Relaxed surfaces of GdGa18B5N24 (P1)

Miller indices refer to the conventional cell with roughly a = 7.3 Å, b = 7.3 Å, c = 10.5 Å, alpha = 103.9°, beta = 107.6°, gamma = 102.0°. A slab's termination, or an adsorbate's site, needn't be the most stable one. Unless it was free, the lattice is the bulk crystal's, which may come from another functional.

A (01-2) slab (15 B, 54 Ga, 3 Gd and 72 N atoms, net moment 21 μB), relaxed in r2SCAN with the first 48 atoms held:
144
Lattice="7.3279 0 0 -1.1148 14.5953 0 0 0 28.1522" pbc="T T F"
N 6.436 1.343 12.427
N 2.109 2.288 12.423
B 3.243 3.472 12.35
N 2.468 4.822 12.363
Ga 0.332 2.992 12.516
N 5.302 5.838 12.476
Ga 3.476 6.396 12.477
Ga 6.633 7.149 12.516
N 1.197 9.705 12.54
B 2.4 10.881 12.517
N 4.861 13.299 12.469
Ga 2.992 13.794 12.5
B 6.005 14.465 12.468
B -0.399 10.159 12.622
N 1.746 12.295 12.562
N 5.98 8.939 12.734
N 4.266 3.298 13.591
N 3.446 10.686 13.76
N -0.428 14.304 13.772
Ga 2.055 1.095 13.949
Ga 5.168 1.622 13.895
N -0.704 11.114 13.853
Ga 4.896 12.027 13.922
N 3.789 0.279 14.035
Ga 5.492 4.731 13.99
N 3.243 7.595 13.98
Ga 1.491 8.403 14.02
Ga 4.539 9.038 14.046
Ga 0.531 12.604 14.018
N 0.023 4.215 14.13
N 0.28 6.814 14.152
B 0.779 5.469 14.549
Gd 3.173 3.699 15.509
N 4.621 13.044 15.547
Ga 6.001 14.433 15.548
N 6.154 1.568 15.577
N 1.704 2.053 15.592
Ga 3.337 6.653 15.644
N 1.225 9.404 15.6
Ga -0.503 10.217 15.588
Ga 2.56 10.813 15.555
Ga 2.861 13.83 15.62
Ga 0.064 3.037 15.676
N 1.69 5.409 15.734
Ga 6.346 7.101 15.731
N 1.502 12.446 15.68
N 5.042 5.579 15.781
N 5.417 8.842 15.802
N -0.583 11.318 7.7
N 4.452 3.086 7.918
N 0.18 4.27 7.89
Ga 5.68 4.438 7.931
N 0.646 6.775 7.906
N 3.571 7.922 7.901
Ga 1.774 8.228 8.049
Ga 0.603 12.666 7.995
Ga 5.004 11.69 8.13
N 0.226 14.457 8.114
N 3.791 0.677 8.159
B 1.038 5.391 8.2
B 4.797 1.73 8.289
B 4.377 9.018 8.333
B 2.344 0.866 8.364
N 3.819 10.383 8.656
N 5.742 8.771 8.883
N 2.206 5.149 9.13
Ga 6.588 7.082 9.147
N 6.07 1.531 9.15
Ga 0.19 2.872 9.194
Ga 3.548 6.541 9.245
Ga -0.312 10.184 9.221
N 1.897 1.991 9.261
Ga 3.149 3.463 9.257
N 5.255 5.715 9.291
N 4.771 13.104 9.33
Ga 2.997 13.802 9.344
Ga 6.053 14.526 9.331
N 1.48 9.602 9.395
N 1.854 12.205 9.38
B 2.572 10.776 9.6
Ga 5.169 1.661 10.936
N -0.086 3.894 10.887
Ga 5.48 4.681 10.934
Ga 1.278 5.294 10.921
N 0.291 7.019 10.9
N 3.204 7.496 10.939
Gd 4.694 9.173 10.901
N 3.85 0.233 10.96
Ga 2.119 1.045 10.977
N 4.114 3.303 11.005
Ga 1.552 8.485 10.998
Ga 4.853 12.082 11.001
Ga 0.587 12.498 11.02
N 3.203 10.839 11.117
N -0.756 11.016 11.105
N -0.391 14.27 11.133
B 0.556 12.626 17.036
N -0.183 13.976 16.987
Ga 1.965 0.931 17.089
B 0.882 5.443 17.141
N 3.361 7.846 17.141
Ga 1.489 8.342 17.142
B 4.484 9.024 17.104
N 3.789 10.496 17.085
N -0.528 11.422 17.097
Ga 5.029 12.12 17.147
N 3.796 0.375 17.15
Ga 5.147 1.678 17.189
N -0.308 4.258 17.206
B 5.437 4.712 17.243
N 0.224 6.858 17.225
N 4.495 3.481 17.372
N 1.967 5.249 18.411
N 5.394 8.901 18.449
N 1.501 12.46 18.366
N 5.144 5.677 18.526
Ga 2.5 10.828 18.533
N 1.725 2.172 18.61
Ga 3.427 6.584 18.631
Ga 3.028 3.596 18.691
Ga 6.34 7.205 18.713
N 1.197 9.418 18.721
Ga -0.519 10.264 18.669
Ga 2.821 13.833 18.652
Ga -0.022 2.919 18.753
N 4.68 13.293 18.825
N 6.127 1.289 18.9
B 5.561 14.48 19.211
Ga 1.781 0.916 19.996
Ga 0.799 5.401 19.977
Ga 4.204 9.125 19.98
Ga 5.382 4.504 20.062
Ga 1.465 8.183 20.136
Ga 4.908 11.903 20.126
N -0.682 14.268 20.133
Ga 4.641 1.636 20.159
N 3.485 0.168 20.342
N 0.034 7.055 20.344
N 3.225 7.581 20.28
N 3.392 10.825 20.273
N 3.967 3.36 20.369
N -0.213 3.918 20.367
N -0.788 11.107 20.368
Gd 0.807 12.564 20.568

A (01-2) slab (15 B, 54 Ga, 3 Gd and 72 N atoms, net moment 21 μB), relaxed in r2SCAN with the first 48 atoms held:
144
Lattice="7.3279 0 0 -1.1148 14.5953 0 0 0 28.5041" pbc="T T F"
N 4.266 3.298 12.35
N 3.446 10.686 12.519
N -0.428 14.304 12.531
N -0.704 11.114 12.611
Ga 2.055 1.095 12.708
Ga 5.168 1.622 12.654
Ga 5.492 4.731 12.749
N 3.243 7.595 12.739
Ga 4.896 12.027 12.681
N 3.789 0.279 12.794
Ga 1.491 8.403 12.779
Ga 4.539 9.038 12.805
Ga 0.531 12.604 12.777
N 0.023 4.215 12.889
N 0.28 6.814 12.911
B 0.779 5.469 13.308
N 6.154 1.568 14.336
Gd 3.173 3.699 14.268
Ga -0.503 10.217 14.347
Ga 2.56 10.813 14.314
N 4.621 13.044 14.305
Ga 6.001 14.433 14.307
N 1.704 2.053 14.351
Ga 0.064 3.037 14.435
Ga 3.337 6.653 14.402
N 1.225 9.404 14.358
N 1.502 12.446 14.439
Ga 2.861 13.83 14.379
N 1.69 5.409 14.493
N 5.042 5.579 14.54
Ga 6.346 7.101 14.489
N 5.417 8.842 14.561
N 3.801 10.491 15.847
N -0.526 11.437 15.842
B 0.608 12.62 15.77
N -0.166 13.97 15.782
N 3.782 0.391 15.896
Ga 1.956 0.949 15.896
Ga 5.113 1.702 15.935
B 0.88 5.434 15.936
N 3.341 7.852 15.888
Ga 1.472 8.347 15.919
B 4.485 9.018 15.887
Ga 5.026 12.14 15.935
N -0.323 4.258 15.959
B 5.409 4.712 16.041
N 0.226 6.848 15.981
N 4.46 3.492 16.154
N 6.044 8.836 7.66
N 6.116 1.506 8.012
N 1.873 1.985 8.004
N 2.215 5.12 7.965
N 5.339 5.757 8.034
Ga 6.563 7.129 8.11
N 4.745 12.935 8.068
Ga 0.173 2.687 8.218
Ga 3.582 6.315 8.205
Ga -0.078 10.113 8.168
Ga 2.967 3.445 8.25
N 1.716 9.737 8.332
N 1.628 12.219 8.306
Ga 2.977 13.485 8.28
Ga 5.757 14.445 8.348
B 2.269 10.972 8.772
Gd 4.696 9.189 9.432
N 3.83 0.216 9.631
Ga 5.493 4.704 9.631
Ga 2.104 1.045 9.658
Ga 5.146 1.652 9.656
N -0.091 3.931 9.651
Ga 1.305 5.279 9.68
N 0.395 7.004 9.667
N 3.285 7.501 9.685
Ga 1.64 8.475 9.746
N 4.148 3.301 9.767
Ga 4.907 12.076 9.765
Ga 0.518 12.547 9.841
N 3.27 10.924 9.91
N -0.739 11.018 9.91
N -0.401 14.268 9.911
B 3.227 3.479 11.138
N 6.422 1.342 11.217
N 2.105 2.285 11.194
N 2.463 4.825 11.196
N 5.319 5.822 11.224
Ga 3.502 6.392 11.245
N 4.859 13.313 11.249
B 5.986 14.466 11.25
Ga 0.315 2.982 11.275
Ga 6.623 7.166 11.254
N 1.203 9.688 11.31
B -0.403 10.157 11.344
B 2.428 10.896 11.292
Ga 2.984 13.787 11.252
N 5.937 8.946 11.437
N 1.745 12.301 11.355
N 1.61 12.449 17.056
N 1.897 5.243 17.189
N 5.383 8.865 17.203
N 5.11 5.662 17.279
Ga 3.362 6.563 17.318
Ga 2.528 10.775 17.309
N 1.74 2.14 17.41
Ga -0.022 2.934 17.426
Ga 3.002 3.595 17.405
Ga 6.337 7.162 17.408
Ga -0.553 10.243 17.37
Ga 2.884 13.859 17.37
N 6.094 1.357 17.549
N 1.17 9.407 17.499
N 4.751 13.328 17.515
B 6.626 0.01 17.866
Ga 4.42 8.999 18.933
Ga 5.317 4.725 19.015
Ga 0.956 5.369 19.004
N 3.098 7.577 18.976
N 3.543 10.713 19.013
Gd 0.544 12.855 19.023
N 0.219 0.005 19.097
Ga 1.869 1.195 19.094
N 7.018 3.924 19.05
Ga 1.391 8.392 19.14
N 6.445 11.165 19.113
Ga 4.813 12.148 19.109
N 3.561 0.152 19.167
Ga 4.812 1.696 19.24
N 3.889 3.393 19.194
N -0.031 7.04 19.151
B 2.689 3.621 20.122
B 6.094 7.19 20.082
B 6.44 0.131 20.166
B 2.976 13.692 20.221
N 2.258 4.993 20.346
N 4.432 13.609 20.312
N 5.307 6.034 20.387
Ga 3.501 6.338 20.356
N 5.591 8.53 20.372
Ga -0.5 9.866 20.438
N 1.876 2.489 20.475
Ga 0.045 2.728 20.478
Ga 2.395 10.921 20.534
N 6.067 1.444 20.654
N 1.276 9.49 20.73
N 2.061 12.713 20.681

A (101) slab (15 B, 54 Ga, 3 Gd and 72 N atoms, net moment 21 μB), relaxed in r2SCAN with the first 48 atoms held:
144
Lattice="7.3279 0 0 -0.9985 14.4865 0 0 0 28.5743" pbc="T T F"
N 2.159 14.122 12.385
B 1.021 12.886 12.469
N 6.66 3.242 12.65
N 6.011 10.354 12.631
Ga 4.007 13.417 12.628
N 6.522 0.233 12.733
Ga 5.435 1.833 12.704
Ga 1.078 2.534 12.694
Ga 4.468 6.214 12.673
N 2.598 6.723 12.74
N 5.67 7.757 12.707
B 4.906 9.151 12.672
Ga 0.545 9.847 12.704
N 1.739 11.427 12.651
B 1.438 5.566 12.798
N 2.144 4.118 12.954
B 0.342 0.039 13.659
N -0.046 13.16 13.703
N 4 9.312 14.017
Ga 3.015 0.638 14.1
N 1.165 1.234 14.124
N 0.535 5.757 14.121
Ga 5.958 11.616 14.063
N 4.301 2.063 14.228
Ga 6.515 4.363 14.198
N 4.769 5.131 14.228
Ga -0.437 7.422 14.212
Ga 2.55 7.978 14.206
Ga 2.92 10.953 14.192
N 4.218 12.393 14.251
Ga 3.396 3.783 14.381
N 0.821 8.891 14.387
Ga 5.056 9.201 15.682
B 0.685 9.697 15.748
N 6.489 10.602 15.727
Ga 0.983 2.348 15.834
N 6.687 3.347 15.829
Ga 1.451 5.549 15.831
Ga 4.53 6.148 15.82
N 2.803 6.942 15.791
N 1.86 10.705 15.811
Gd 0.774 12.723 15.779
Ga 4.106 13.49 15.843
N 2.355 14.264 15.775
Ga 5.37 1.9 15.887
N 5.942 7.492 15.882
N 2.407 3.812 16.072
N 6.411 0.3 16.189
N 0.802 8.817 7.771
N 1.123 1.158 8.005
N 4.689 4.812 7.971
N 0.544 5.65 8.037
Ga 6.477 4.438 8.14
Ga 2.531 8.256 8.063
Ga 5.863 11.817 8.141
N 4.04 12.106 8.1
N -0.198 13.151 8.115
Ga 2.937 0.95 8.225
N 4.134 2.339 8.199
B 3.742 3.742 8.221
Ga -0.175 7.353 8.186
N 3.762 9.586 8.217
B 0.335 0.015 8.384
B 3.271 10.948 8.465
B 1.821 5.479 8.691
N 2.385 4.098 8.813
N 2.665 6.681 9.165
Ga 1.123 2.573 9.259
N 6.5 0.219 9.367
Ga 4.493 6.095 9.389
Ga 0.688 9.814 9.41
N 2.093 11.14 9.405
Ga 5.449 1.855 9.517
N 5.818 7.477 9.495
N 6.288 10.568 9.504
Ga 1.113 12.802 9.476
Ga 4.031 13.404 9.505
N 6.749 3.271 9.592
Ga 4.961 9.188 9.633
N 2.332 14.285 9.702
Ga 0.267 0.126 11.045
N 1.69 1.537 11.017
Gd 3.225 3.664 11.034
B 3.187 0.643 11.089
N 4.364 1.648 11.139
N 4.83 5.21 11.072
N 0.865 8.785 11.079
Ga 6.054 11.571 11.139
N 4.317 12.355 11.096
Ga 6.601 4.435 11.176
Ga -0.437 7.32 11.214
Ga 2.489 7.79 11.152
Ga 2.979 10.956 11.185
N 0.156 12.893 11.174
N 3.94 9.222 11.344
N 0.606 5.722 11.484
N 0.638 8.711 17.068
B -0.502 7.483 17.196
Ga 6.368 4.453 17.339
N 4.506 4.931 17.29
N 0.221 6.016 17.286
Ga 2.494 8.033 17.284
Ga 2.953 0.804 17.397
N 4.163 2.34 17.401
B 3.392 3.74 17.355
N 4.027 9.297 17.407
Ga 2.942 10.885 17.352
Ga 5.901 11.588 17.397
N 4.147 12.327 17.358
B 7.269 0.158 17.486
N 1.079 1.328 17.461
N -0.346 13.198 17.627
N 5.833 7.733 18.493
N 2.474 3.926 18.699
Ga 4.528 6.257 18.699
B 4.994 9.093 18.685
N 6.333 0.354 18.838
N 2.742 6.894 18.832
Ga 1.378 5.58 18.869
Ga 0.48 9.619 18.856
N 6.028 10.337 18.869
N 1.789 11.071 18.899
Ga 5.389 2.029 18.979
Ga 1.045 2.605 19.011
N 6.648 3.53 19.037
Ga 4.006 13.429 18.982
N 2.269 14.214 19.007
Ga 0.947 12.813 19.092
B 6.44 4.71 19.988
N 4.166 9.115 20.117
Ga 3.774 3.866 20.16
Ga 2.564 8.134 20.203
Ga 3.215 10.798 20.164
Ga 0.188 0.093 20.349
N 5.051 5.233 20.277
N 0.2 5.554 20.322
Ga 5.896 11.643 20.328
Ga 2.993 1.014 20.416
N 0.859 8.704 20.514
N 4.178 12.302 20.547
N 1.25 1.567 20.614
N 4.384 2.18 20.606
N -0.113 12.873 20.678
Gd 6.408 7.423 20.764

A (11-1) slab (15 B, 54 Ga, 3 Gd and 72 N atoms, net moment 21 μB), relaxed in r2SCAN with the first 48 atoms held:
144
Lattice="10.8552 0 0 -5.3248 9.9541 0 0 0 28.3237" pbc="T T F"
N 9.59 0.213 12.303
N 2.629 7.971 12.459
B 2.708 9.651 12.518
Ga -0.981 2.242 12.566
N 8.191 3.141 12.63
Ga 4.502 7.32 12.634
N 4.439 0.27 12.659
Ga 4.538 2.208 12.676
N 2.768 2.942 12.656
Ga 2.796 4.809 12.749
B 8.232 4.774 12.669
N -1.068 5.263 12.678
N 4.614 5.4 12.662
Ga -0.814 7.226 12.652
N -2.522 8.122 12.692
B -2.43 9.76 12.677
N 7.432 0.271 13.927
N 7.509 5.272 13.995
N 2.28 0.381 14.059
Ga 7.39 2.241 14.14
Ga -3.447 7.22 14.137
Gd -5.246 9.909 14.12
Ga 1.918 2.269 14.198
N 5.543 2.819 14.205
Ga -0.057 4.608 14.243
Ga 1.914 7.224 14.163
N 5.536 7.703 14.198
N 0.115 7.796 14.221
Ga 0.183 9.736 14.216
N -0.081 2.605 14.337
Ga 5.597 4.775 14.264
N 1.878 5.236 14.397
N 8.423 2.736 15.725
N 2.686 3.147 15.741
B 2.188 4.586 15.699
Ga 8.245 4.67 15.717
N -2.579 7.793 15.749
N 2.894 7.814 15.717
Ga 2.842 9.753 15.725
B -0.934 2.228 15.844
Ga 4.607 2.441 15.823
Ga 4.683 7.074 15.794
Ga -0.77 7.198 15.793
Ga -2.389 9.713 15.762
N -0.789 5.252 15.916
N 4.777 0.398 15.97
N 9.878 0.689 16.017
N 4.932 5.232 16.021
N 1.294 5.414 7.809
N 5.645 7.912 7.758
Ga 1.559 7.248 7.907
N 1.889 0.544 8.068
N 5.599 3.306 8.139
N 7.244 5.229 8.094
Ga -3.618 7.06 8.11
N 0.096 8.324 8.111
N 6.964 0.382 8.183
Ga 7.074 2.214 8.189
Ga 1.701 2.353 8.182
N 0.075 3.226 8.167
Ga -5.022 9.642 8.25
B 0.185 4.668 8.343
B 5.94 4.668 8.467
B 0.347 9.689 8.469
N 2.893 7.67 9.201
Ga 4.757 7.3 9.319
N 4.718 0.392 9.438
Gd 2.79 5.143 9.445
N -0.714 5.332 9.413
Ga 4.613 2.355 9.482
N 5.059 5.398 9.45
Ga -0.736 7.274 9.461
N -2.57 7.842 9.529
Ga 2.766 9.57 9.518
Ga -0.822 2.261 9.557
N 8.233 2.821 9.578
N 2.81 2.894 9.611
Ga 8.295 4.753 9.599
Ga -2.481 9.797 9.597
N 9.997 0.282 9.719
N 5.507 2.841 11.146
N 0.299 7.771 11.145
N 5.381 8.128 11.064
B 4.919 9.57 11.058
Ga 0.152 9.714 11.142
Ga 1.913 2.127 11.164
Ga 7.311 2.219 11.163
N 0.116 2.858 11.156
Ga 0.026 4.782 11.155
Ga 5.679 4.762 11.184
Ga -3.519 7.451 11.182
N 7.313 0.264 11.271
N 2.156 0.277 11.386
N 7.517 5.399 11.36
N 1.717 5.736 11.464
B 1.619 7.196 11.55
N 1.545 5.168 16.916
N -0.11 2.975 17.09
B -0.025 4.642 17.121
N 1.88 0.42 17.195
Ga 1.827 7.194 17.166
N 0.146 8.104 17.215
N 7.081 0.253 17.309
Ga 7.309 2.209 17.286
Ga 1.757 2.324 17.252
N 5.577 3.117 17.347
B 5.72 4.762 17.281
N 7.25 5.216 17.251
Ga -3.538 7.161 17.278
N 5.547 7.904 17.278
B 0.207 9.719 17.256
Ga 5.597 9.779 17.333
N -0.643 5.235 18.489
N 4.738 0.279 18.638
Gd 3.012 4.813 18.661
N 5.143 5.379 18.681
Ga -0.702 7.182 18.723
Ga -2.503 4.729 18.814
N -2.497 7.797 18.81
Ga -2.493 9.73 18.793
Ga -0.823 2.234 18.896
Ga 4.688 2.21 18.89
N 2.796 2.627 18.917
N 8.226 2.79 18.904
Ga 4.735 7.242 18.901
N 2.756 7.562 18.922
Ga 2.934 9.572 18.974
N 10.136 0.256 19.074
B 1.702 6.986 19.955
B -4.997 9.507 19.982
Ga 0.304 4.725 20.141
Ga 0.448 9.466 20.079
N 1.627 0.183 20.245
Ga 5.967 4.591 20.2
N 0.42 7.649 20.173
Ga 1.618 2.007 20.271
Ga 7.201 2.053 20.337
Ga -3.559 7.196 20.274
N 5.676 8.117 20.285
N 0.052 2.944 20.441
N 1.875 5.64 20.367
N 7.386 0.256 20.537
N 5.526 2.836 20.519
N 7.623 5.39 20.496

A (1-13) slab (20 B, 72 Ga, 4 Gd and 96 N atoms, net moment 28 μB), relaxed in r2SCAN with the first 96 atoms held:
192
Lattice="9.2262 0 0 0.0923 19.9091 0 0 0 25.0118" pbc="T T F"
N 7.583 19.562 10.404
N 7.936 14.509 10.546
Ga 7.838 2.496 10.667
N 7.895 9.546 10.677
B 1.891 17.527 10.684
Ga 7.839 17.529 10.664
N 2.071 19.066 10.655
Ga 4.79 2.561 10.836
Ga 1.774 2.726 10.824
N 7.876 4.415 10.798
Ga 1.824 7.359 10.795
Ga 4.752 7.565 10.848
Ga 7.904 7.607 10.756
Ga 7.903 12.544 10.78
Ga 1.818 12.557 10.797
N 1.95 14.502 10.797
Ga 4.824 17.516 10.78
N 5.067 19.503 10.764
Ga 4.779 12.543 10.881
N 4.576 14.513 10.945
N 1.982 9.4 10.985
N 4.621 9.512 10.97
B 6.283 0.234 11.069
N 2.011 4.564 11.09
N 4.663 4.446 11.218
Ga 0.287 15.146 11.55
N 3.123 16.769 11.502
N 0.39 17.148 11.546
N 6.336 1.668 11.581
B 3.174 15.088 11.563
Ga 3.336 0.019 11.7
N 3.252 1.886 11.692
N 0.182 2.095 11.684
N 0.212 6.979 11.741
N 6.369 6.975 11.696
Ga 0.237 10.016 11.737
B 3.303 10.008 11.709
Ga 6.352 10.098 11.697
N 3.272 11.642 11.685
N 0.251 11.957 11.689
Ga 6.381 14.97 11.669
N 6.384 16.909 11.742
Gd 0.186 19.798 11.734
Ga 0.263 5.022 11.774
N 3.311 6.659 11.775
B 3.289 5.021 11.851
Ga 6.374 5.053 11.866
N 6.37 12.03 11.895
N 2.97 14.557 13.117
N 3.323 9.504 13.259
N 3.282 4.54 13.39
Ga 3.226 12.524 13.378
B 6.504 12.522 13.397
N 6.684 14.061 13.368
Ga 3.317 17.4 13.38
Ga 6.437 2.353 13.509
Ga 3.291 2.602 13.469
Ga 3.29 7.538 13.493
Ga 6.432 7.551 13.51
N 6.563 9.497 13.51
Ga 0.211 12.51 13.494
N 0.454 14.497 13.477
Ga 0.269 17.465 13.549
Ga 6.479 17.629 13.537
N 3.355 19.319 13.512
Ga 0.139 2.559 13.561
Ga 0.166 7.538 13.595
N 6.595 4.394 13.698
N 9.234 4.507 13.684
N 9.189 9.508 13.659
B 1.762 15.138 13.782
N 6.717 19.467 13.803
N 0.142 19.349 13.932
N 7.736 11.764 14.216
Ga 4.9 10.141 14.263
B 7.788 10.083 14.277
N 5.003 12.143 14.259
N 1.815 16.572 14.295
N 1.755 1.97 14.41
B 7.916 5.003 14.423
Ga 1.739 5.093 14.41
N 7.885 6.636 14.399
N 4.864 6.952 14.402
Ga 1.768 9.965 14.382
Gd 4.799 14.793 14.448
Ga 8.042 14.923 14.414
N 7.958 16.79 14.405
N 4.888 16.999 14.397
Ga 4.876 0.016 14.487
N 7.924 1.654 14.489
N 4.826 1.973 14.455
Ga 4.85 5.011 14.451
N 1.771 11.903 14.455
Ga 1.761 0.047 14.58
B 7.902 0.015 14.565
N 1.757 7.025 14.608
N 2.888 4.457 7.749
N 3.303 14.541 7.946
N 3.322 19.505 7.892
N 3.244 9.52 8.032
N 6.613 19.459 7.999
Ga 3.161 2.664 8.09
N 6.545 3.998 8.123
N 0.345 4.444 8.078
B 1.636 5.076 8.108
Ga 3.211 7.715 8.113
Ga 0.084 2.619 8.225
Ga 3.296 12.744 8.206
Ga 6.468 17.651 8.192
Ga 0.168 7.7 8.25
Ga 6.411 7.864 8.301
Ga 6.458 12.624 8.348
Ga 0.138 12.685 8.333
N 9.227 14.499 8.286
Ga 3.302 17.72 8.286
B 6.394 2.653 8.433
N 9.235 9.495 8.433
N 6.579 9.644 8.389
N 6.589 14.441 8.356
Ga 0.159 17.657 8.414
N 9.202 19.474 8.372
N 1.705 6.624 8.48
Ga 4.871 0.159 8.687
B 7.711 0.087 8.8
N 7.645 1.783 8.771
N 4.946 2.134 8.783
Ga 1.666 0.033 8.917
Gd 4.712 4.93 8.927
Ga 7.959 4.969 8.903
N 7.853 6.856 8.898
N 4.813 7.128 8.891
N 1.757 11.964 8.913
Ga 4.863 15.018 8.949
Ga 1.732 15.06 8.908
N 7.891 16.627 8.899
N 4.88 16.943 8.884
N 1.682 1.931 8.975
Ga 1.725 10.047 9.045
Ga 4.801 10.054 9.019
N 7.933 11.665 9.021
N 4.822 11.979 8.982
B 7.911 14.977 8.952
B 7.916 10.044 9.072
N 1.772 16.988 9.15
N 7.657 9.5 15.837
N 7.943 4.494 16.004
B 1.834 7.492 16.139
Ga 7.851 7.547 16.119
N 1.951 9.057 16.147
N 5.079 9.403 16.124
Ga 7.951 12.278 16.183
N 7.987 19.431 16.174
Ga 7.927 2.538 16.289
N 1.967 4.498 16.321
Ga 4.835 7.486 16.29
N 7.978 14.253 16.3
Ga 8.008 17.482 16.288
Ga 1.807 2.545 16.368
Ga 4.74 2.556 16.384
N 4.543 4.533 16.369
B 6.391 10.1 16.405
Ga 1.866 12.429 16.435
Ga 1.929 17.328 16.396
Ga 4.872 17.441 16.37
N 2.106 19.313 16.426
N 4.702 19.386 16.427
B 3.214 5.31 16.61
N 2.145 14.291 16.636
B 3.307 0.183 16.732
N 3.111 6.72 16.728
Ga 4.874 12.393 16.671
Ga 0.3 5.334 16.779
Ga 3.427 9.948 16.847
N 4.755 14.285 16.791
Ga 6.327 5.153 16.872
N 0.427 7.165 16.884
N 6.436 11.414 16.916
Ga 0.453 15.025 16.903
B 3.396 15.011 16.902
Ga 0.298 0.194 16.953
Ga 6.297 0.263 16.952
N 3.275 1.563 16.982
N 3.431 16.433 16.968
N 0.27 11.726 17.059
Ga 6.429 15.12 17.094
N 0.315 16.84 17.134
N 0.24 1.997 17.217
N 6.349 2.078 17.212
N 6.412 6.934 17.205
N 6.471 16.928 17.19
N 3.322 11.654 17.342
Gd 0.113 9.695 17.479
